Relaxed structures from a DFT study of the reaction Si-CH3 + HCl → Si-Cl + CH4 of one molecule with one Si-CH3 bond in organosilicate glass (SiCOH) with one methyl group to each Si (modelled as Si22C22O33H66)

They can include metastable forms, forms that only their symmetry keeps from distorting, and reference structures, such as a clean host or a free molecule. Many lattices were held, and may come from another functional. Learned potentials proposed many of the starting structures, and made any amorphous part.

A cell of the film with the gas or its products, at a minimum along the reaction's path (22 C, 1 Cl, 67 H, 33 O and 22 Si atoms), relaxed in r2SCAN+rVV10:
145
Lattice="11.7805 -0.0868 0.4694 -0.0951 12.0112 -0.5051 0.4679 -0.5009 11.1745" pbc="T T T"
O 10.791 7.143 0.133
O 0.987 5.63 0.235
H 9.751 3.106 0.345
O 0.858 10.638 0.303
C 10.504 0.185 0.646
H 10.963 1.177 0.653
H 7.842 9.407 0.678
Si 2.442 10.76 0.679
H 9.468 4.789 0.814
Si 2.537 5.671 0.808
H 2.642 1.182 0.91
C 8.708 8.876 1.085
H 7.165 11.667 1.071
O 6.928 2.77 1.211
C 9.6 3.772 1.2
O 2.852 7.21 1.182
H 5.572 8.728 1.222
H 4.139 0.529 1.545
C 3.05 0.459 1.624
H 8.336 8.005 1.635
H 10.178 -0.037 1.667
H 10.516 3.759 1.793
H 9.203 9.543 1.793
O 2.745 9.744 1.91
H 2.559 3.507 2.002
C 6.709 11.814 2.056
H 0.747 1.568 2.153
Si 8.143 3.242 2.213
C 5.235 8.318 2.18
C 2.764 4.552 2.253
H 11.657 5.766 2.268
H 5.624 7.296 2.26
Si 3.388 8.29 2.291
H 5.973 0.5 2.428
H 6.31 10.86 2.407
H 2.759 0.757 2.635
H 3.818 4.604 2.557
H 7.21 5.457 2.79
C 0.129 2.075 2.895
H 0.392 3.136 2.914
H 5.688 8.905 2.986
O 8.561 1.946 3.128
H 10.865 1.909 3.055
H 2.143 4.827 3.111
H 11.189 9.086 3.109
C 7.501 4.558 3.346
Cl 11.199 5.851 3.483
O 9.182 11.563 3.465
Si 8.009 0.543 3.729
H 6.627 4.195 3.9
H 9.695 8.51 3.858
H 1.732 7.745 4.045
C 2.824 7.806 3.983
C 10.587 9.119 4.024
H 8.264 4.846 4.077
H 3.392 11.063 4.199
H 3.231 6.826 4.252
H 4.673 0.346 4.5
Si 10.204 10.843 4.514
Si 0.278 1.354 4.569
O 11.587 11.69 4.557
H 3.173 8.521 4.736
H 11.166 8.637 4.818
H 4.042 4.763 4.998
H 7.463 8.788 4.981
O 1.785 1.497 5.141
C 4.069 -0.187 5.239
O 7.285 0.807 5.165
H 0.686 4.786 5.276
H 1.285 9.81 5.428
H 6.627 10.296 5.375
H 4.654 11.323 5.429
H 5.456 5.477 5.797
C 7.109 9.413 5.809
O 11.016 2.051 5.999
C 4.498 4.976 5.97
O 9.517 10.891 6.002
Si 2.937 0.946 6.144
C 1.09 4.893 6.288
H 1.722 5.785 6.296
H 7.812 6.466 6.318
O 6.242 2.867 6.434
H 6.351 8.842 6.353
H 1.712 4.017 6.494
H 3.845 5.667 6.507
C 0.971 9.652 6.464
Si 7.191 1.571 6.578
O 3.677 2.277 6.698
H 1.057 8.585 6.689
Si 4.794 3.428 6.921
Si 8.53 9.93 6.873
H 11.691 9.825 7
O 8.629 2.042 7.097
O 2.263 0.173 7.41
Si 10.203 2.287 7.376
H 8.249 5.112 7.364
C 7.995 6.175 7.359
O 9.399 8.657 7.372
Si 1.932 10.728 7.6
O 6.511 0.573 7.666
O 10.818 6.461 7.726
O 10.351 3.862 7.752
H 7.066 6.305 7.918
H 5.184 7.769 7.873
O 3.382 10.063 7.949
Si 11.495 4.992 7.955
Si 9.384 7.176 8.045
O 8.034 10.77 8.186
H 10.748 0.168 8.475
O 4.821 3.757 8.511
H 1.468 7.672 8.584
C 10.791 1.227 8.749
H 7.405 3.748 8.9
C 5.348 8.181 8.873
Si 6.931 -0.197 9.037
H 11.82 1.461 9.039
H 2.798 6.557 8.961
H 6.428 8.291 9.027
O 1.133 10.99 8.99
Si 4.487 9.797 9.114
O 5.55 11.029 9.088
H 1.948 2.93 9.203
H 2.786 1.392 9.448
C 1.961 7.12 9.39
O 12.01 4.848 9.505
H 10.146 1.367 9.621
H 4.987 7.441 9.595
O 9.291 7.358 9.662
C 2.65 2.397 9.854
C 7.761 3.707 9.932
H 8.852 3.659 9.905
Si 4.239 3.316 9.964
H 2.367 7.842 10.101
O 7.437 0.858 10.153
Si 0.759 5.971 10.176
O 11.215 9.073 10.331
H 7.478 4.654 10.409
O 3.782 9.783 10.568
O 5.361 2.412 10.725
Si 12.054 10.408 10.746
H 2.167 2.313 10.835
Si 6.986 2.291 10.816
O 4.012 4.713 10.787
Si 10.263 7.865 10.872
H 10.087 -0.282 11.175

A cell of the film with the gas or its products, at a minimum along the reaction's path (22 C, 1 Cl, 67 H, 33 O and 22 Si atoms), relaxed in r2SCAN+rVV10:
145
Lattice="11.7805 -0.0868 0.4694 -0.0951 12.0112 -0.5051 0.4679 -0.5009 11.1745" pbc="T T T"
O 1.282 5.674 -0.152
O 0.857 10.646 0.344
C 10.719 3.698 0.483
C 10.464 0.111 0.678
H 9.933 2.967 0.669
H 7.991 9.227 0.74
H 10.915 1.099 0.778
Si 2.617 5.726 0.767
Si 2.421 10.81 0.778
H 5.567 9.062 1.008
O 2.948 7.271 1.114
C 8.872 8.67 1.075
H 2.66 1.256 1.161
O 7.499 2.808 1.206
H 7.273 11.726 1.246
H 9.992 11.827 1.158
H 11.264 3.89 1.405
H 8.523 7.77 1.591
H 5.783 7.483 1.771
H 9.407 9.296 1.792
C 2.981 0.481 1.86
H 4.074 0.522 1.899
C 5.351 8.482 1.911
O 2.743 9.751 1.967
H 2.249 3.688 2.113
H 0.692 1.722 2.175
Si 3.528 8.338 2.209
C 2.392 4.753 2.313
H 6.047 0.636 2.466
H 6.276 11.005 2.527
C 6.842 -0.082 2.691
Si 7.639 3.306 2.731
H 5.541 4.495 2.694
H 5.875 8.948 2.752
H 2.597 0.717 2.855
Cl 8.812 4.988 2.878
H 1.53 5.111 2.884
H 0.213 3.223 2.991
H 3.273 4.845 2.957
H 10.784 1.917 3.098
H 11.241 9.132 3.133
C 11.822 2.059 3.409
H 5.301 2.904 3.433
C 5.981 3.762 3.382
O 8.418 2.131 3.54
O 9.218 11.66 3.533
Si 8 0.6 3.943
C 3.163 7.809 3.943
H 9.76 8.53 3.91
H 2.089 7.658 4.095
C 10.643 9.159 4.051
H 3.681 6.882 4.206
H 3.41 11.226 4.297
H 6.057 4.206 4.375
Si 10.252 10.888 4.545
H 4.639 0.557 4.615
Si 0.236 1.411 4.604
H 3.494 8.581 4.648
H 0.245 4.93 4.869
H 11.241 8.711 4.853
H 7.463 8.941 4.919
O 11.74 -0.289 5.078
O 1.719 1.635 5.227
C 4.046 0 5.345
O 7.287 0.706 5.402
H 4.018 4.956 5.359
H 1.338 9.989 5.467
H 6.543 10.342 5.491
H 4.642 11.536 5.543
H 1.535 5.859 5.647
H 1.513 4.089 5.779
C 0.886 4.984 5.757
C 7.113 9.467 5.816
O 10.893 2.027 5.999
O 9.564 10.928 6.027
Si 2.861 1.084 6.247
H 7.847 6.44 6.241
H 6.436 8.792 6.348
C 4.383 5.079 6.383
H 5.262 5.731 6.364
O 6.142 2.853 6.467
H 1.714 8.626 6.529
C 1.248 9.614 6.492
Si 7.156 1.622 6.726
O 3.565 2.402 6.878
Si 8.551 9.968 6.867
H 3.595 5.579 6.956
Si 4.774 3.447 7.135
O 8.575 2.199 7.197
H 11.961 9.401 7.176
C 8.009 6.19 7.296
O 9.409 8.677 7.324
Si 10.178 2.344 7.415
H 8.234 5.122 7.351
O 2.173 0.27 7.473
O 10.844 6.513 7.606
Si 11.591 5.065 7.704
Si 2.012 10.813 7.671
O 10.451 3.91 7.755
H 7.08 6.374 7.844
O 6.511 0.685 7.884
Si 9.407 7.186 7.971
H 5.14 7.926 7.975
O 3.532 10.358 8.07
O 8.068 10.788 8.193
H 10.651 0.199 8.476
H 1.544 7.979 8.514
O 0.65 5.07 8.628
C 10.791 1.25 8.747
O 5.01 3.619 8.73
H 2.973 6.966 8.801
H 11.861 1.409 8.921
H 7.564 3.882 8.995
C 5.404 8.343 8.951
H 6.494 8.446 9
O 1.146 10.994 9.03
Si 7.058 -0.136 9.176
C 2.079 7.394 9.266
Si 4.579 9.972 9.255
H 2.3 2.686 9.388
O 5.707 11.144 9.358
O 9.323 7.354 9.587
H 10.263 1.431 9.684
H 5.11 7.612 9.712
H 3.167 1.214 9.839
H 9.081 3.777 9.901
Si 0.995 6.051 9.887
C 7.994 3.794 9.994
C 2.963 2.246 10.141
H 2.399 8.061 10.067
O 7.743 0.89 10.221
Si 4.518 3.227 10.231
O 11.266 9.04 10.311
H 7.724 4.701 10.551
O 3.819 9.929 10.677
Si 10.361 7.767 10.778
Si 12.058 10.385 10.769
Si 7.341 2.332 10.885
H 11.872 2.828 10.896
O 5.713 2.394 10.968
O 11.396 6.532 11.017
H 2.41 2.232 11.084
O 4.321 4.616 11.065
H 10.084 -0.313 11.164
H 10.738 4.132 11.325

A cell of the film after the reaction, with the volatile product taken out (21 C, 1 Cl, 63 H, 33 O and 22 Si atoms), relaxed in r2SCAN+rVV10:
140
Lattice="11.7805 -0.0868 0.4694 -0.0951 12.0112 -0.5051 0.4679 -0.5009 11.1745" pbc="T T T"
O 1.06 5.561 0.041
O 0.802 10.786 0.36
C 10.397 0.222 0.61
H 10.829 1.227 0.633
Si 2.383 10.829 0.748
Si 2.51 5.674 0.779
H 7.843 9.199 0.835
H 5.417 9.01 0.955
H 2.804 1.248 1.066
O 2.76 7.231 1.148
C 8.765 8.722 1.181
H 7.236 11.666 1.191
O 7.158 2.721 1.298
H 10.036 -0.011 1.618
H 5.62 7.416 1.687
H 8.486 7.814 1.727
H 4.166 0.436 1.818
C 3.073 0.473 1.789
Cl 9.647 4.305 1.847
C 5.212 8.42 1.855
H 9.254 9.408 1.876
O 2.646 9.747 1.932
H 2.445 3.567 2.081
H 0.76 1.56 2.182
Si 3.391 8.316 2.196
C 2.62 4.625 2.291
H 6.05 0.57 2.483
Si 8.017 3.278 2.549
H 6.298 10.924 2.508
C 6.846 -0.158 2.659
H 3.635 4.709 2.699
H 5.764 8.865 2.688
H 2.717 0.769 2.778
H 0.303 3.128 2.878
H 10.849 1.84 3.006
H 6.705 5.295 3.025
H 1.918 4.937 3.071
H 11.239 9.064 3.176
O 8.552 2 3.396
C 11.873 1.969 3.358
O 9.218 11.546 3.525
C 7.001 4.405 3.59
Si 8.036 0.526 3.875
H 6.097 3.886 3.925
C 3.05 7.816 3.943
H 9.757 8.477 3.954
H 1.976 7.681 4.116
C 10.648 9.095 4.098
H 3.554 6.877 4.194
H 3.369 11.215 4.263
H 7.549 4.723 4.482
H 4.616 0.536 4.604
Si 0.214 1.379 4.584
H 3.409 8.579 4.644
Si 10.254 10.829 4.571
O 11.631 11.689 4.588
H 11.243 8.636 4.896
H 7.445 8.919 4.956
H 0.42 5.016 5.054
O 1.685 1.631 5.221
H 4.023 4.881 5.189
C 4.009 -0.022 5.324
O 7.307 0.707 5.32
H 1.338 9.897 5.443
H 6.557 10.361 5.468
H 4.592 11.498 5.524
C 7.093 9.479 5.831
O 10.852 2.003 5.957
C 0.951 5.028 6.013
H 1.619 5.895 6.009
H 1.557 4.119 6.072
H 5.374 5.605 6.083
O 9.558 10.904 6.051
Si 2.83 1.067 6.227
C 4.441 5.043 6.187
O 6.118 2.808 6.388
H 7.689 6.55 6.407
H 6.383 8.842 6.367
C 1.118 9.618 6.479
H 1.443 8.585 6.626
Si 7.129 1.579 6.664
O 3.543 2.39 6.84
H 3.733 5.655 6.751
Si 8.522 9.975 6.897
Si 4.76 3.442 7.033
H 11.811 9.559 7.079
O 8.535 2.143 7.184
Si 10.134 2.346 7.368
H 8.202 5.155 7.364
C 7.934 6.213 7.42
O 9.356 8.684 7.394
O 2.137 0.253 7.451
O 10.333 3.934 7.645
Si 1.925 10.795 7.642
O 10.775 6.522 7.722
O 6.457 0.638 7.805
Si 11.486 5.058 7.827
H 5.097 7.888 7.925
H 7.036 6.306 8.037
O 3.431 10.286 8.024
Si 9.342 7.211 8.079
O 8.027 10.815 8.207
H 10.638 0.286 8.601
O 4.969 3.684 8.624
H 1.446 7.76 8.555
C 10.79 1.357 8.762
O 0.342 4.949 8.849
H 11.864 1.526 8.895
H 2.829 6.696 8.891
C 5.313 8.292 8.919
H 6.4 8.389 9.022
O 1.067 10.987 9.004
Si 6.963 -0.145 9.139
H 7.704 3.827 9.058
Si 4.487 9.921 9.205
H 2.136 2.784 9.314
C 1.96 7.193 9.337
O 5.607 11.104 9.278
H 3.041 1.301 9.636
H 10.288 1.635 9.693
O 9.26 7.405 9.691
H 4.978 7.551 9.652
C 2.844 2.312 10.002
Si 4.394 3.301 10.1
C 7.989 3.761 10.109
Si 0.807 5.95 10.056
H 2.324 7.898 10.088
O 7.571 0.899 10.212
H 9.081 3.712 10.167
O 11.202 9.076 10.431
H 7.676 4.692 10.598
O 3.723 9.876 10.627
Si 11.993 10.455 10.78
Si 7.177 2.324 10.914
O 5.555 2.47 10.884
O 4.132 4.706 10.893
Si 10.278 7.818 10.9
H 2.341 2.239 10.972
H 10.008 -0.27 11.104
O 11.279 6.566 11.19

A cell of the film after the reaction, with the volatile product taken out (21 C, 1 Cl, 63 H, 33 O and 22 Si atoms), relaxed in r2SCAN+rVV10:
140
Lattice="11.7805 -0.0868 0.4694 -0.0951 12.0112 -0.5051 0.4679 -0.5009 11.1745" pbc="T T T"
O 1.052 5.558 0.049
O 0.805 10.794 0.353
C 10.394 0.223 0.606
H 10.822 1.23 0.629
Si 2.388 10.831 0.738
Si 2.506 5.671 0.781
H 7.859 9.236 0.835
H 5.422 8.969 0.971
H 2.823 1.248 1.054
O 2.754 7.227 1.153
C 8.773 8.741 1.177
H 7.258 11.685 1.169
O 7.163 2.721 1.282
H 10.034 -0.01 1.614
H 5.607 7.392 1.743
H 8.481 7.836 1.719
H 4.174 0.432 1.823
C 3.081 0.473 1.781
Cl 9.636 4.325 1.843
C 5.204 8.402 1.883
H 9.275 9.416 1.873
O 2.648 9.748 1.922
H 2.453 3.561 2.083
C 6.767 11.852 2.133
H 0.757 1.557 2.172
Si 3.38 8.313 2.202
C 2.627 4.62 2.292
H 6.05 0.553 2.467
Si 8.012 3.283 2.536
H 6.334 10.909 2.475
H 3.645 4.706 2.693
H 5.75 8.863 2.712
H 2.715 0.773 2.766
H 0.317 3.129 2.869
H 10.851 1.852 3.006
H 6.7 5.299 3.015
H 1.931 4.931 3.077
H 11.247 9.07 3.173
O 8.555 2.007 3.381
C 11.879 1.972 3.351
O 9.224 11.557 3.517
C 6.983 4.4 3.574
Si 8.039 0.533 3.861
H 6.071 3.88 3.884
C 3.01 7.829 3.949
H 9.762 8.483 3.947
H 1.933 7.709 4.106
C 10.652 9.102 4.093
H 3.499 6.886 4.214
H 3.372 11.215 4.239
H 7.515 4.705 4.481
H 4.642 0.519 4.609
Si 0.226 1.383 4.577
H 3.369 8.593 4.648
Si 10.256 10.837 4.564
O 11.634 11.694 4.585
H 11.244 8.646 4.894
H 7.462 8.899 4.947
H 0.429 5.002 5.06
O 1.702 1.628 5.205
H 4.041 4.889 5.179
C 4.018 -0.037 5.314
O 7.304 0.717 5.301
H 1.323 9.893 5.442
H 6.574 10.353 5.425
H 4.584 11.464 5.517
C 7.1 9.473 5.809
O 10.873 2.014 5.956
C 0.957 5.03 6.02
H 1.614 5.905 6.011
O 9.556 10.91 6.043
H 1.574 4.129 6.09
H 5.379 5.611 6.092
Si 2.844 1.061 6.215
C 4.446 5.047 6.183
H 6.377 8.848 6.342
O 6.134 2.823 6.385
H 7.702 6.546 6.399
C 1.092 9.628 6.478
H 1.391 8.588 6.636
Si 7.136 1.585 6.65
H 3.731 5.656 6.742
O 3.56 2.383 6.825
Si 8.521 9.974 6.885
Si 4.767 3.444 7.025
H 11.786 9.595 7.074
O 8.546 2.138 7.168
O 2.142 0.252 7.439
Si 10.144 2.348 7.363
H 8.205 5.156 7.371
C 7.94 6.216 7.417
O 9.358 8.687 7.383
O 10.335 3.935 7.646
Si 1.918 10.798 7.635
O 10.78 6.525 7.723
O 6.46 0.642 7.787
Si 11.487 5.059 7.831
H 5.095 7.89 7.908
H 7.038 6.316 8.027
O 3.419 10.273 8.011
Si 9.346 7.216 8.074
O 8.018 10.811 8.194
H 10.633 0.282 8.587
O 4.964 3.687 8.618
H 1.46 7.753 8.559
C 10.791 1.352 8.756
H 11.865 1.513 8.895
O 0.339 4.95 8.854
H 2.834 6.679 8.901
C 5.314 8.294 8.902
H 7.702 3.818 9.038
H 6.401 8.396 9.001
O 1.067 11.003 8.999
Si 6.956 -0.144 9.122
Si 4.481 9.919 9.191
H 2.135 2.77 9.296
C 1.968 7.185 9.344
O 5.594 11.11 9.255
H 3.045 1.292 9.633
H 4.985 7.553 9.637
H 10.286 1.625 9.687
O 9.263 7.417 9.685
C 2.842 2.305 9.991
Si 4.389 3.3 10.092
C 7.979 3.759 10.092
Si 0.806 5.95 10.062
H 2.336 7.89 10.093
O 7.565 0.896 10.198
H 9.07 3.723 10.161
O 11.21 9.081 10.421
H 7.65 4.688 10.574
O 3.725 9.875 10.617
Si 11.995 10.462 10.774
Si 7.172 2.321 10.901
O 5.55 2.468 10.876
O 4.122 4.702 10.888
Si 10.282 7.827 10.895
H 2.335 2.235 10.96
H 10.006 -0.272 11.099
O 11.279 6.573 11.19

A cell of the film after the gas was taken out (22 C, 66 H, 33 O and 22 Si atoms), relaxed in r2SCAN+rVV10:
143
Lattice="11.7805 -0.0868 0.4694 -0.0951 12.0112 -0.5051 0.4679 -0.5009 11.1745" pbc="T T T"
O 1.045 5.516 0.021
O 0.815 10.73 0.294
C 10.417 0.173 0.548
H 10.86 1.174 0.559
Si 2.508 5.631 0.738
Si 2.397 10.782 0.683
H 7.858 9.236 0.756
H 5.414 8.964 0.852
H 2.782 1.204 0.995
O 2.755 7.188 1.106
C 8.759 8.732 1.117
H 7.23 11.633 1.117
O 7.177 2.688 1.227
H 10.194 3.565 1.17
H 9.272 5.068 1.262
H 10.06 -0.046 1.561
H 5.622 7.365 1.573
C 3.074 0.434 1.714
H 4.168 0.415 1.728
H 8.44 7.841 1.669
C 9.567 4.177 1.828
C 5.225 8.372 1.754
H 9.261 9.407 1.812
O 2.665 9.708 1.874
H 2.489 3.52 2.038
H 0.736 1.491 2.109
Si 3.413 8.277 2.134
C 6.748 11.825 2.082
C 2.647 4.581 2.247
H 6.053 0.548 2.41
H 6.29 10.9 2.439
Si 8.088 3.265 2.457
H 3.666 4.681 2.641
H 5.799 8.811 2.577
H 2.727 0.725 2.708
H 10.2 4.516 2.656
C 0.105 2.016 2.828
H 0.367 3.077 2.814
H 10.847 1.841 2.972
H 1.952 4.883 3.037
H 6.706 5.241 2.977
H 11.228 9.029 3.1
O 8.578 1.956 3.317
C 7.015 4.339 3.52
O 9.208 11.501 3.463
Si 8.037 0.501 3.799
H 6.113 3.801 3.827
C 3.101 7.785 3.89
H 9.757 8.436 3.896
C 10.647 9.057 4.029
H 3.618 6.853 4.138
H 2.032 7.639 4.078
H 3.385 11.155 4.204
H 7.533 4.651 4.434
H 4.633 0.473 4.53
Si 0.231 1.334 4.522
Si 10.247 10.791 4.505
O 11.626 11.649 4.524
H 3.462 8.554 4.584
H 11.254 8.604 4.82
H 7.452 8.841 4.917
H 0.466 4.963 5.048
H 4.025 4.829 5.12
O 7.301 0.677 5.243
O 1.708 1.57 5.15
C 4.03 -0.08 5.256
H 1.36 9.837 5.376
H 6.594 10.319 5.375
H 4.616 11.444 5.455
C 7.101 9.434 5.771
O 10.887 1.978 5.901
C 0.976 4.975 6.019
H 5.398 5.544 5.986
H 1.644 5.841 6.031
O 9.563 10.856 5.992
H 1.581 4.066 6.089
C 4.458 4.998 6.111
Si 2.855 1.013 6.159
H 6.366 8.831 6.312
O 6.145 2.779 6.352
H 7.663 6.522 6.373
C 1.117 9.576 6.411
Si 7.141 1.533 6.597
H 1.413 8.536 6.576
H 3.768 5.63 6.676
O 3.566 2.339 6.769
Si 8.528 9.928 6.841
Si 4.772 3.404 6.971
H 11.81 9.545 6.994
O 8.557 2.073 7.116
Si 10.151 2.294 7.308
H 8.212 5.113 7.289
O 9.36 8.636 7.341
O 2.16 0.202 7.386
C 7.933 6.166 7.374
O 10.333 3.881 7.602
Si 1.935 10.744 7.575
O 6.466 0.584 7.731
O 10.775 6.471 7.68
Si 11.481 5.006 7.805
H 5.12 7.838 7.858
H 7.046 6.233 8.009
Si 9.342 7.165 8.029
O 3.434 10.218 7.957
O 8.035 10.768 8.152
H 10.672 0.226 8.52
H 1.423 7.703 8.522
O 4.954 3.66 8.564
C 10.805 1.297 8.699
H 2.801 6.628 8.843
H 11.873 1.481 8.856
C 5.32 8.235 8.858
O 1.078 10.939 8.938
H 7.711 3.758 8.972
H 6.405 8.326 8.982
Si 6.965 -0.19 9.072
Si 4.494 9.865 9.139
O 5.607 11.054 9.203
H 2.134 2.746 9.255
O 12.085 4.81 9.31
C 1.942 7.135 9.299
H 3.04 1.262 9.572
H 10.276 1.551 9.622
O 9.261 7.361 9.642
H 4.967 7.492 9.581
C 2.844 2.272 9.941
Si 4.391 3.265 10.04
C 7.986 3.711 10.027
Si 0.788 5.903 10.036
H 2.322 7.84 10.042
O 7.563 0.856 10.146
H 9.078 3.674 10.089
O 11.214 9.027 10.363
H 7.658 4.649 10.494
O 3.735 9.823 10.564
Si 12.008 10.404 10.715
O 5.556 2.439 10.821
O 4.117 4.668 10.835
Si 10.276 7.787 10.85
H 2.343 2.196 10.913
Si 7.179 2.281 10.858
H 10.023 -0.316 11.048
O 11.262 6.528 11.171

A cell of the film with the gas or its products, at a minimum along the reaction's path (22 C, 1 Cl, 67 H, 33 O and 22 Si atoms), relaxed in r2SCAN+rVV10:
145
Lattice="11.9226 0.101 -0.072 0.0994 11.7058 -0.0318 -0.0716 -0.0326 11.9666" pbc="T T T"
O 2.23 3.678 0.043
O 6.117 0.194 0.278
O 0.806 1.461 0.262
Si 4.539 0.587 0.408
O 4.402 2.19 0.432
Si 3.712 3.642 0.715
Si 10.092 10.636 0.731
O 8.47 10.676 0.961
O 10.559 0.403 1.128
O 7.012 4.664 1.095
H 3.08 8.769 1.097
H 4.627 7.911 1.185
H 8.383 2.128 1.32
H 3.114 7.021 1.377
Si 11.775 1.408 1.499
H 8.07 7.517 1.545
H 11.956 9.288 1.544
Si 7.304 11.681 1.454
H 0.289 5.575 1.609
C 3.619 7.965 1.612
H 10.458 8.356 1.616
O 11.134 2.864 1.812
C 10.887 9.349 1.779
O 4.104 11.678 1.783
C 7.836 1.585 2.095
O 9.327 4.684 2.316
H 7.008 2.223 2.421
Si 7.801 5.223 2.393
C 3.669 3.978 2.523
C 7.759 7.062 2.49
H 3.297 4.984 2.738
C 0.103 5.35 2.665
H 6.743 7.402 2.709
O 6.464 10.931 2.679
Si 10.77 4.116 2.774
H 10.777 9.59 2.842
H 1.367 11.405 2.758
H 8.514 1.45 2.945
H 4.685 3.921 2.93
C 0.799 0.664 3.012
H 3.039 3.259 3.058
H 1.053 5.056 3.12
H 11.684 6.37 3.081
Si 4.888 11.193 3.134
H 1.596 1.357 3.302
H 8.411 7.439 3.285
Si 3.684 8.306 3.426
O 7.06 4.534 3.679
O 4.228 9.837 3.672
H 1.278 8.748 3.837
H 0.134 0.541 3.872
H 7.698 10.631 3.935
H 5.181 1.707 4.143
O 4.775 7.305 4.124
O 10.721 3.56 4.307
H 1.741 7.105 4.315
C 2.067 8.15 4.306
C 4.737 0.766 4.482
H 3.706 0.972 4.792
Cl 8.679 10.575 4.805
H 11.567 7.573 5.192
Si 7.202 4.791 5.283
H 5.291 0.432 5.366
H 9.811 7.322 5.37
H 2.158 8.472 5.35
O 6.728 6.312 5.599
Si 5.343 7.156 5.645
O 8.771 4.711 5.666
H 6.191 9.451 5.716
Si 10.139 3.845 5.801
H 5.173 3.557 5.94
C 10.74 7.545 5.907
H 0.192 11.285 5.952
H 9.246 1.569 6.084
H 6.62 2.538 6.088
H 1.95 11.181 6.11
C 6.228 3.55 6.229
H 10.642 8.542 6.346
C 5.652 8.804 6.413
O 4.23 6.285 6.464
O 11.178 4.791 6.626
C 1.034 11.506 6.617
C 9.834 2.266 6.692
H 4.711 9.298 6.682
H 0.987 0.886 6.778
H 10.76 1.759 6.975
Si 11.001 6.296 7.234
H 6.289 3.789 7.296
H 6.274 8.704 7.307
H 3.78 1.199 7.568
H 9.273 2.467 7.612
H 2.25 4.32 7.886
O 0.994 9.021 7.944
H 3.877 3.657 8.131
Si 3.909 6.117 8.05
H 8.276 11.274 8.086
O 9.719 6.298 8.248
O 0.42 6.474 8.19
Si 0.84 10.612 8.214
H 4.839 11.56 8.177
C 3.199 4.467 8.412
C 4.222 0.781 8.479
O 2.899 7.306 8.498
H 4.977 1.489 8.839
Si 1.346 7.671 8.782
O 11.302 11.015 8.795
O 5.306 6.343 8.855
O 9.921 8.789 9.038
O 7.594 7.581 9.19
C 8.493 11.287 9.16
O 2 11.027 9.275
Si 9.194 7.362 9.356
H 5.154 9.478 9.375
H 8.495 0.626 9.504
H 6.132 3.716 9.517
H 3.008 4.378 9.487
Si 10.023 10.336 9.537
H 11.122 2.889 9.748
H 0.154 4.277 9.749
H 7.633 10.863 9.689
Si 2.938 0.476 9.765
Si 6.15 7.289 9.873
O 2.121 1.85 10.055
H 7.794 3.894 10.104
C 11.73 3.58 10.343
C 5.295 8.863 10.268
C 6.764 3.679 10.41
C 1.141 7.913 10.597
H 4.306 8.676 10.696
H 6.731 2.661 10.813
H 0.143 8.262 10.873
H 1.858 8.67 10.932
C 9.613 6.758 11.047
H 5.87 9.45 10.993
H 11.087 4.025 11.109
H 1.353 6.985 11.141
O 10.305 10.291 11.138
O 3.735 11.65 11.113
Si 1.214 2.589 11.188
O 6.404 6.431 11.235
H 10.692 6.619 11.156
H 9.128 5.801 11.261
Si 6.158 4.884 11.669
H 9.281 7.473 11.805
O 4.555 4.71 11.914
